Relaxed structures: P63/mmc ScAl3C3(0001) on P63mc ZnO(0001)A

4 cells of ScAl3C3(0001) on 4 of ZnO(0001)A, with [2-1-10] along [11-20]; the film is strained by −3.3% and −3.3% in the plane and +1.5% along its normal. The learned potential PET-MAD placed the film on the substrate, for up to three pairs of terminations. DFT then relaxed up to 6 Å on each side of the interface, with the rest of the substrate held and the rest of the film rigid, and the same atoms of each slab alone.

The strained slab of P63/mmc ScAl3C3(0001) alone (36 Al, 36 C and 12 Sc atoms), relaxed in r2SCAN+rVV10:
84
Lattice="6.4641 0 0 -3.232 5.5981 0 0 0 38.4" pbc="T T F"
Sc -1.612 2.977 6.777
Sc 1.62 3.128 6.908
C 0.005 2.05 7.874
C 3.236 2.05 7.873
C -1.612 4.701 7.934
C 1.621 4.676 8.316
Al 1.621 0.936 8.54
Al 4.853 0.976 8.587
Al -0.081 3.908 8.803
Al 3.322 3.908 8.803
Al 1.621 4.758 10.555
C 1.621 1.035 10.695
C 4.853 1.035 10.725
Al 0.003 1.961 10.758
Al 3.24 1.961 10.759
C -0.007 3.828 10.805
C 3.249 3.827 10.805
Al -1.611 4.777 10.876
Al 1.621 1.033 12.796
Al 4.853 1.033 12.796
Al 0.005 3.832 12.796
Al 3.237 3.832 12.796
C 0.005 1.967 13.534
C 3.237 1.967 13.534
C -1.611 4.766 13.534
C 1.621 4.766 13.534
Sc 0.005 0.1 14.998
Sc 3.237 0.1 14.998
Sc -1.611 2.899 14.998
Sc 1.621 2.899 14.998
C 1.621 1.034 16.461
C 4.853 1.034 16.461
C 0.005 3.833 16.461
C 3.237 3.833 16.461
Al 0.006 1.967 17.199
Al 3.238 1.967 17.199
Al -1.61 4.766 17.199
Al 1.622 4.766 17.199
Al 1.621 1.032 19.233
Al 4.853 1.032 19.233
C 0.005 1.966 19.232
C 3.237 1.966 19.232
Al 0.005 3.831 19.233
Al 3.237 3.831 19.233
C -1.611 4.765 19.232
C 1.621 4.765 19.232
Al 0.005 1.967 21.265
Al 3.237 1.967 21.265
Al -1.611 4.766 21.265
Al 1.621 4.766 21.265
C 1.621 1.033 22.002
C 4.853 1.033 22.002
C 0.005 3.832 22.002
C 3.237 3.832 22.002
Sc 0.005 0.101 23.467
Sc 3.238 0.101 23.467
Sc -1.611 2.9 23.467
Sc 1.622 2.9 23.467
C 0.004 1.966 24.93
C 3.236 1.966 24.93
C -1.612 4.765 24.93
C 1.62 4.765 24.93
Al 1.62 1.034 25.671
Al 4.852 1.034 25.671
Al 0.004 3.833 25.671
Al 3.236 3.833 25.671
C 1.619 1.024 27.656
C 4.851 1.024 27.656
Al -1.612 4.753 27.667
Al 1.62 4.753 27.667
Al 0.003 1.978 27.812
Al 3.235 1.978 27.812
C 0.004 3.843 27.753
C 3.236 3.843 27.753
Al 1.619 1.054 29.634
Al 4.851 1.054 29.634
Al 0.003 3.765 29.934
Al 3.235 3.765 29.934
C 0.003 1.867 30.25
C 3.235 1.867 30.25
C -1.613 4.859 30.62
C 1.619 4.859 30.62
Sc 0.002 0.308 31.629
Sc 3.234 0.308 31.629
